Relaxed surfaces of Ru5Rh7 (P3m1)

Miller indices refer to the conventional cell with roughly a = 2.7 Å, c = 26.0 Å. A slab's termination, or an adsorbate's site, needn't be the most stable one. Unless it was free, the lattice is the bulk crystal's, which may come from another functional.

A (0001) slab (7 Rh and 5 Ru atoms), relaxed in RPBE with the first 8 atoms held:
12
Lattice="2.7313 0 0 -1.3657 2.3654 0 0 0 38.4816" pbc="T T F"
Ru 1.366 0.788 11.518
Ru 0 0 13.684
Ru 1.366 0.788 15.854
Ru 0 0 17.973
Rh 1.366 0.788 20.156
Rh 0 0 22.4
Rh 0 1.577 24.618
Rh 1.366 0.788 26.837
Rh 1.366 0.788 7.243
Ru 0 0 9.401
Rh 0 0 29.041
Rh 0 1.577 31.221

A (0001) slab with N added as an adsorbate (1 N, 28 Rh and 20 Ru atoms), relaxed in RPBE with the first 40 atoms held:
49
Lattice="5.4627 0 0 -2.7313 4.7308 0 0 0 38.4816" pbc="T T F"
Rh 1.366 0.788 5.993
Rh 4.097 0.788 5.993
Rh 0 3.154 5.993
Rh 2.731 3.154 5.993
Ru 0 0 8.151
Ru 2.731 0 8.151
Ru -1.366 2.365 8.151
Ru 1.366 2.365 8.151
Ru 1.366 0.788 10.268
Ru 4.097 0.788 10.268
Ru 0 3.154 10.268
Ru 2.731 3.154 10.268
Ru 0 0 12.434
Ru 2.731 0 12.434
Ru -1.366 2.365 12.434
Ru 1.366 2.365 12.434
Ru 1.366 0.788 14.604
Ru 4.097 0.788 14.604
Ru 0 3.154 14.604
Ru 2.731 3.154 14.604
Ru 0 0 16.723
Ru 2.731 0 16.723
Ru -1.366 2.365 16.723
Ru 1.366 2.365 16.723
Rh 1.366 0.788 18.906
Rh 4.097 0.788 18.906
Rh 0 3.154 18.906
Rh 2.731 3.154 18.906
Rh 0 0 21.15
Rh 2.731 0 21.15
Rh -1.366 2.365 21.15
Rh 1.366 2.365 21.15
Rh 0 1.577 23.368
Rh 2.731 1.577 23.368
Rh -1.366 3.942 23.368
Rh 1.366 3.942 23.368
Rh 1.366 0.788 25.587
Rh 4.097 0.788 25.587
Rh 0 3.154 25.587
Rh 2.731 3.154 25.587
Rh 0 0 27.756
Rh 2.731 0.001 27.808
Rh 1.367 2.365 27.808
Rh 4.096 2.365 27.808
Rh 2.731 1.577 29.954
Rh 0 1.61 30.079
Rh -1.337 3.926 30.079
Rh 1.337 3.926 30.079
N 0 0 31.11

A (0001) slab with N added as an adsorbate (1 N, 28 Rh and 20 Ru atoms), relaxed in RPBE with the first 40 atoms held:
49
Lattice="5.4627 0 0 -2.7313 4.7308 0 0 0 38.4816" pbc="T T F"
Rh 1.366 0.788 5.993
Rh 4.097 0.788 5.993
Rh 0 3.154 5.993
Rh 2.731 3.154 5.993
Ru 0 0 8.151
Ru 2.731 0 8.151
Ru -1.366 2.365 8.151
Ru 1.366 2.365 8.151
Ru 1.366 0.788 10.268
Ru 4.097 0.788 10.268
Ru 0 3.154 10.268
Ru 2.731 3.154 10.268
Ru 0 0 12.434
Ru 2.731 0 12.434
Ru -1.366 2.365 12.434
Ru 1.366 2.365 12.434
Ru 1.366 0.788 14.604
Ru 4.097 0.788 14.604
Ru 0 3.154 14.604
Ru 2.731 3.154 14.604
Ru 0 0 16.723
Ru 2.731 0 16.723
Ru -1.366 2.365 16.723
Ru 1.366 2.365 16.723
Rh 1.366 0.788 18.906
Rh 4.097 0.788 18.906
Rh 0 3.154 18.906
Rh 2.731 3.154 18.906
Rh 0 0 21.15
Rh 2.731 0 21.15
Rh -1.366 2.365 21.15
Rh 1.366 2.365 21.15
Rh 0 1.577 23.368
Rh 2.731 1.577 23.368
Rh -1.366 3.942 23.368
Rh 1.366 3.942 23.368
Rh 1.366 0.788 25.587
Rh 4.097 0.788 25.587
Rh 0 3.154 25.587
Rh 2.731 3.154 25.587
Rh -1.366 2.365 27.81
Rh 1.366 2.368 27.783
Rh 0.002 4.73 27.783
Rh 2.729 4.73 27.783
Rh 1.366 3.942 29.956
Rh -0.033 1.596 30.097
Rh 2.765 1.596 30.097
Rh -1.366 3.904 30.097
N 1.366 0.788 31.127

A (0001) slab with O added as an adsorbate (1 O, 28 Rh and 20 Ru atoms), relaxed in RPBE with the first 40 atoms held:
49
Lattice="5.4627 0 0 -2.7313 4.7308 0 0 0 38.4816" pbc="T T F"
Rh 1.366 0.788 5.993
Rh 4.097 0.788 5.993
Rh 0 3.154 5.993
Rh 2.731 3.154 5.993
Ru 0 0 8.151
Ru 2.731 0 8.151
Ru -1.366 2.365 8.151
Ru 1.366 2.365 8.151
Ru 1.366 0.788 10.268
Ru 4.097 0.788 10.268
Ru 0 3.154 10.268
Ru 2.731 3.154 10.268
Ru 0 0 12.434
Ru 2.731 0 12.434
Ru -1.366 2.365 12.434
Ru 1.366 2.365 12.434
Ru 1.366 0.788 14.604
Ru 4.097 0.788 14.604
Ru 0 3.154 14.604
Ru 2.731 3.154 14.604
Ru 0 0 16.723
Ru 2.731 0 16.723
Ru -1.366 2.365 16.723
Ru 1.366 2.365 16.723
Rh 1.366 0.788 18.906
Rh 4.097 0.788 18.906
Rh 0 3.154 18.906
Rh 2.731 3.154 18.906
Rh 0 0 21.15
Rh 2.731 0 21.15
Rh -1.366 2.365 21.15
Rh 1.366 2.365 21.15
Rh 0 1.577 23.368
Rh 2.731 1.577 23.368
Rh -1.366 3.942 23.368
Rh 1.366 3.942 23.368
Rh 1.366 0.788 25.587
Rh 4.097 0.788 25.587
Rh 0 3.154 25.587
Rh 2.731 3.154 25.587
Rh -1.366 2.365 27.828
Rh 1.366 2.368 27.783
Rh 0.002 4.73 27.783
Rh 2.729 4.73 27.783
Rh 1.366 3.942 29.962
Rh -0.033 1.596 30.061
Rh 2.764 1.596 30.061
Rh -1.366 3.904 30.061
O 1.366 0.788 31.261

A (0001) slab with O added as an adsorbate (1 O, 28 Rh and 20 Ru atoms), relaxed in RPBE with the first 40 atoms held:
49
Lattice="5.4627 0 0 -2.7313 4.7308 0 0 0 38.4816" pbc="T T F"
Rh 1.366 0.788 5.993
Rh 4.097 0.788 5.993
Rh 0 3.154 5.993
Rh 2.731 3.154 5.993
Ru 0 0 8.151
Ru 2.731 0 8.151
Ru -1.366 2.365 8.151
Ru 1.366 2.365 8.151
Ru 1.366 0.788 10.268
Ru 4.097 0.788 10.268
Ru 0 3.154 10.268
Ru 2.731 3.154 10.268
Ru 0 0 12.434
Ru 2.731 0 12.434
Ru -1.366 2.365 12.434
Ru 1.366 2.365 12.434
Ru 1.366 0.788 14.604
Ru 4.097 0.788 14.604
Ru 0 3.154 14.604
Ru 2.731 3.154 14.604
Ru 0 0 16.723
Ru 2.731 0 16.723
Ru -1.366 2.365 16.723
Ru 1.366 2.365 16.723
Rh 1.366 0.788 18.906
Rh 4.097 0.788 18.906
Rh 0 3.154 18.906
Rh 2.731 3.154 18.906
Rh 0 0 21.15
Rh 2.731 0 21.15
Rh -1.366 2.365 21.15
Rh 1.366 2.365 21.15
Rh 0 1.577 23.368
Rh 2.731 1.577 23.368
Rh -1.366 3.942 23.368
Rh 1.366 3.942 23.368
Rh 1.366 0.788 25.587
Rh 4.097 0.788 25.587
Rh 0 3.154 25.587
Rh 2.731 3.154 25.587
Rh 0 0 27.758
Rh -1.364 2.366 27.796
Rh 1.364 2.366 27.796
Rh 0 4.729 27.796
Rh 2.732 1.577 29.934
Rh 0 1.623 30.056
Rh -1.326 3.92 30.056
Rh 1.327 3.92 30.056
O 0 0 31.232

A (0001) slab with O added as an adsorbate (1 O, 28 Rh and 20 Ru atoms), relaxed in RPBE with the first 40 atoms held:
49
Lattice="5.4627 0 0 -2.7313 4.7308 0 0 0 38.4816" pbc="T T F"
Rh 0 1.577 6.011
Rh 2.731 1.577 6.011
Rh -1.366 3.942 6.011
Rh 1.366 3.942 6.011
Rh 0 0 8.19
Rh 2.731 0 8.19
Rh -1.366 2.365 8.19
Rh 1.366 2.365 8.19
Rh 1.366 0.788 10.394
Rh 4.097 0.788 10.394
Rh 0 3.154 10.394
Rh 2.731 3.154 10.394
Rh 0 1.577 12.614
Rh 2.731 1.577 12.614
Rh -1.366 3.942 12.614
Rh 1.366 3.942 12.614
Rh 0 0 14.832
Rh 2.731 0 14.832
Rh -1.366 2.365 14.832
Rh 1.366 2.365 14.832
Rh 1.366 0.788 17.076
Rh 4.097 0.788 17.076
Rh 0 3.154 17.076
Rh 2.731 3.154 17.076
Ru 0 0 19.259
Ru 2.731 0 19.259
Ru -1.366 2.365 19.259
Ru 1.366 2.365 19.259
Ru 1.366 0.788 21.378
Ru 4.097 0.788 21.378
Ru 0 3.154 21.378
Ru 2.731 3.154 21.378
Ru 0 0 23.548
Ru 2.731 0 23.548
Ru -1.366 2.365 23.548
Ru 1.366 2.365 23.548
Ru 1.366 0.788 25.714
Ru 4.097 0.788 25.714
Ru 0 3.154 25.714
Ru 2.731 3.154 25.714
Ru 0 0.034 27.837
Ru 2.731 0 27.79
Ru -1.336 2.348 27.837
Ru 1.336 2.348 27.837
Rh 2.731 3.154 29.949
Rh 1.318 0.816 30.068
Rh 4.144 0.816 30.067
Rh 0 3.099 30.068
O 2.731 0 31.242
